Relaxed structures: Pmc21 AlGaN2(100) [wurtzite (11-20)] on R-3 ZnPtF6(01-12)

1 cell of AlGaN2(100) on 1 of ZnPtF6(01-12), with [001] along [2-1-10]; the film is strained by −0.9% and −4.0% in the plane and +1.7% along its normal. The learned potential PET-MAD placed the film on the substrate, for up to three pairs of terminations. DFT then relaxed up to 6 Å on each side of the interface, with the rest of the substrate held and the rest of the film rigid, and the same atoms of each slab alone.

The interface (12 Al, 30 F, 12 Ga, 24 N, 5 Pt and 5 Zn atoms), relaxed in r2SCAN+rVV10:
88
Lattice="4.8846 0 0 0 5.3852 0 0 0 50.4" pbc="T T F"
F 3.167 4.907 7.173
F 0.874 0.302 8.345
F 1.583 2.999 8.325
Pt 2.44 4.661 8.899
Zn 0.079 1.945 9.084
F 4.012 3.636 9.428
F 3.281 0.951 9.453
F 1.676 4.379 10.72
F 0.845 1.685 10.871
F 3.326 2.418 11.995
F 4.087 5.148 12.013
Pt 0.007 1.435 12.613
Zn 2.434 4.13 12.57
F 1.589 0.464 13.188
F 0.797 3.119 13.173
F 4.093 1.187 14.364
F 3.234 3.893 14.432
F 1.645 1.961 15.624
F 0.853 4.616 15.609
Zn 0 0.955 16.2
Pt 2.442 3.647 16.2
F 4.031 2.679 16.791
F 3.24 5.334 16.777
F 0.791 0.723 18.036
F 1.651 3.402 17.968
F 3.296 1.446 19.213
F 4.087 4.176 19.227
Pt 0.008 0.461 19.807
Zn 2.432 3.158 19.773
F 1.605 4.905 20.349
F 0.809 2.129 20.391
F 4.255 0.121 21.627
F 3.191 3.045 21.563
F 1.077 3.651 22.688
F 1.908 0.973 22.834
Pt 2.606 2.652 23.439
F 4.277 1.666 23.553
Zn 0.16 5.151 23.555
F 2.987 4.542 24.238
F 0.362 3.348 24.813
N 0.384 0.304 25.535
N 2.739 1.99 25.458
Al 2.191 0.204 25.594
Al 4.627 2.005 25.629
Ga 2.141 2.875 27.125
N 2.717 4.723 27.133
Ga 4.654 4.682 27.091
N 0.231 2.823 27.255
N 0.313 0.18 28.739
Al 2.171 0.164 28.743
N 2.746 1.938 28.718
Al 4.607 1.948 28.787
Ga 2.165 2.834 30.338
N 2.686 4.692 30.334
Ga 4.614 4.651 30.333
N 0.242 2.796 30.366
Al 2.166 0.146 31.937
N 0.307 0.169 31.937
N 2.748 1.921 31.938
Al 4.606 1.943 31.937
N 0.236 2.793 33.534
Ga 2.162 2.828 33.534
Ga 4.605 4.647 33.534
N 2.679 4.681 33.534
Al 2.166 0.146 35.131
N 0.307 0.169 35.13
N 2.748 1.921 35.131
Al 4.606 1.943 35.13
N 0.236 2.793 36.727
Ga 2.162 2.828 36.728
Ga 4.605 4.647 36.727
N 2.679 4.681 36.728
Al 2.162 0.146 38.319
N 0.302 0.172 38.318
N 2.743 1.916 38.319
Al 4.603 1.942 38.319
N 0.234 2.78 39.92
Ga 2.161 2.834 39.896
Ga 4.603 4.639 39.895
N 2.676 4.693 39.921
N 0.308 0.166 41.509
Al 2.163 0.162 41.539
N 2.748 1.921 41.509
Al 4.603 1.924 41.539
Ga 2.051 2.986 42.92
Ga 4.494 4.486 42.92
N 0.248 2.761 43.105
N 2.691 4.711 43.107

The strained slab of Pmc21 AlGaN2(100) [wurtzite (11-20)] alone (12 Al, 12 Ga and 24 N atoms), relaxed in r2SCAN+rVV10:
48
Lattice="4.8846 0 0 0 5.3852 0 0 0 30.72" pbc="T T F"
N 2.898 1.778 6.557
N 0.456 5.345 6.557
Al 2.214 0.131 6.777
Al 4.656 1.606 6.777
Ga 2.315 2.664 8.146
Ga 4.757 4.458 8.146
N 0.389 2.61 8.201
N 2.832 4.512 8.201
N 2.885 1.751 9.783
Al 4.746 1.761 9.806
N 0.443 5.372 9.782
Al 2.304 5.362 9.806
N 0.379 2.615 11.39
Ga 2.304 2.651 11.382
N 2.822 4.508 11.39
Ga 4.747 4.471 11.382
N 2.886 1.745 12.982
Al 4.744 1.768 12.981
N 0.446 5.378 12.981
Al 2.304 5.355 12.981
N 0.374 2.618 14.578
Ga 2.3 2.652 14.578
N 2.817 4.505 14.578
Ga 4.743 4.471 14.577
N 2.886 1.745 16.175
Al 4.744 1.768 16.174
N 0.446 5.378 16.174
Al 2.304 5.355 16.175
N 0.374 2.618 17.771
Ga 2.3 2.652 17.772
N 2.817 4.505 17.771
Ga 4.743 4.471 17.771
N 2.881 1.741 19.363
Al 4.741 1.766 19.362
N 0.44 5.382 19.362
Al 2.3 5.355 19.363
Ga 2.299 2.658 20.939
Ga 4.742 4.463 20.939
N 0.372 2.604 20.964
N 2.814 4.517 20.964
N 2.886 1.745 22.553
Al 4.741 1.749 22.583
N 0.446 5.376 22.553
Al 2.301 5.372 22.583
Ga 2.189 2.81 23.964
Ga 4.632 4.31 23.963
N 0.386 2.585 24.149
N 2.829 4.536 24.15

The interface (12 Al, 30 F, 12 Ga, 24 N, 5 Pt and 5 Zn atoms), relaxed in r2SCAN+rVV10:
88
Lattice="4.8846 0 0 0 5.3852 0 0 0 50.4" pbc="T T F"
F 3.167 4.907 7.084
F 1.583 2.999 8.237
F 0.874 0.302 8.257
Pt 2.44 4.661 8.811
Zn 0.079 1.945 8.995
F 4.012 3.636 9.34
F 3.281 0.951 9.364
F 1.676 4.379 10.631
F 0.845 1.685 10.782
F 3.326 2.418 11.906
F 4.087 5.148 11.924
Pt 0.007 1.435 12.524
Zn 2.434 4.13 12.481
F 1.589 0.464 13.099
F 0.797 3.119 13.084
F 4.093 1.187 14.276
F 3.234 3.893 14.344
F 1.645 1.961 15.535
F 0.853 4.616 15.52
Zn 0 0.955 16.112
Pt 2.442 3.647 16.112
F 4.031 2.679 16.703
F 3.24 5.334 16.688
F 0.791 0.723 17.947
F 1.651 3.402 17.88
F 3.296 1.446 19.124
F 4.087 4.176 19.139
Pt 4.88 0.469 19.718
Zn 2.44 3.168 19.669
F 0.798 2.157 20.265
F 1.595 4.895 20.262
F 4.125 0.2 21.489
F 3.222 2.945 21.514
F 0.749 3.827 22.536
F 1.473 1.083 22.62
Pt 2.239 2.761 23.162
F 3.849 1.715 23.572
Zn 0.029 5.328 23.621
F 3.011 4.445 23.944
F 0.996 2.795 24.698
N 0.483 5.353 25.628
Ga 2.349 0.058 25.875
N 2.988 1.766 25.997
Ga 4.806 1.765 25.959
Al 4.84 4.507 27.302
Al 2.407 2.693 27.433
N 0.561 2.764 27.439
N 2.986 4.454 27.367
N 0.471 5.365 28.928
Ga 2.403 0.016 28.973
Ga 4.833 1.842 29.013
N 2.917 1.865 29.043
Al 2.395 2.729 30.6
N 0.54 2.759 30.593
N 2.982 4.499 30.573
Al 4.843 4.529 30.559
Ga 2.397 0.02 32.175
Ga 4.839 1.839 32.174
N 2.913 1.873 32.175
N 0.47 5.371 32.175
N 0.542 2.747 33.771
Al 2.4 2.723 33.772
N 2.982 4.498 33.772
Al 4.841 4.521 33.771
Ga 2.397 0.02 35.369
Ga 4.839 1.839 35.368
N 2.913 1.873 35.368
N 0.47 5.371 35.368
N 0.542 2.747 36.964
Al 2.4 2.723 36.965
N 2.982 4.498 36.965
Al 4.841 4.521 36.965
Ga 2.404 0.022 38.56
Ga 4.846 1.837 38.559
N 2.921 1.876 38.555
N 0.478 5.368 38.555
Al 2.4 2.729 40.135
Al 4.841 4.514 40.134
N 0.537 2.74 40.16
N 2.979 4.503 40.16
N 2.929 1.874 41.739
N 0.486 5.369 41.738
Ga 2.41 0.029 41.793
Ga 4.852 1.829 41.794
Al 2.313 2.883 43.152
Al 4.754 4.359 43.15
N 0.557 2.718 43.376
N 2.999 4.525 43.376

The strained slab of Pmc21 AlGaN2(100) [wurtzite (11-20)] alone (12 Al, 12 Ga and 24 N atoms), relaxed in r2SCAN+rVV10:
48
Lattice="4.8846 0 0 0 5.3852 0 0 0 30.72" pbc="T T F"
N 2.911 1.88 6.568
N 0.469 5.338 6.568
Ga 2.279 0.15 6.734
Ga 4.722 1.684 6.734
Al 2.383 2.723 8.131
Al 4.825 4.496 8.131
N 0.53 2.738 8.164
N 2.972 4.482 8.164
Ga 2.377 0.013 9.771
Ga 4.819 1.822 9.771
N 2.894 1.872 9.758
N 0.452 5.348 9.758
N 0.522 2.737 11.357
Al 2.381 2.712 11.353
N 2.964 4.483 11.357
Al 4.823 4.508 11.353
Ga 2.38 0.008 12.95
Ga 4.823 1.828 12.949
N 2.897 1.862 12.949
N 0.454 5.359 12.949
N 0.525 2.735 14.545
Al 2.384 2.711 14.546
N 2.966 4.486 14.546
Al 4.824 4.509 14.546
Ga 2.38 0.008 16.143
Ga 4.823 1.828 16.142
N 2.897 1.862 16.143
N 0.454 5.359 16.142
N 0.525 2.735 17.739
Al 2.384 2.711 17.739
N 2.966 4.486 17.74
Al 4.824 4.509 17.739
Ga 2.387 0.01 19.334
Ga 4.83 1.825 19.334
N 2.904 1.864 19.33
N 0.462 5.356 19.329
N 0.521 2.728 20.935
Al 2.384 2.717 20.909
N 2.962 4.492 20.934
Al 4.825 4.502 20.908
N 2.912 1.863 22.514
N 0.469 5.357 22.512
Ga 2.394 0.017 22.567
Ga 4.836 1.817 22.568
Al 2.296 2.871 23.927
Al 4.737 4.348 23.924
N 0.541 2.706 24.151
N 2.982 4.513 24.15
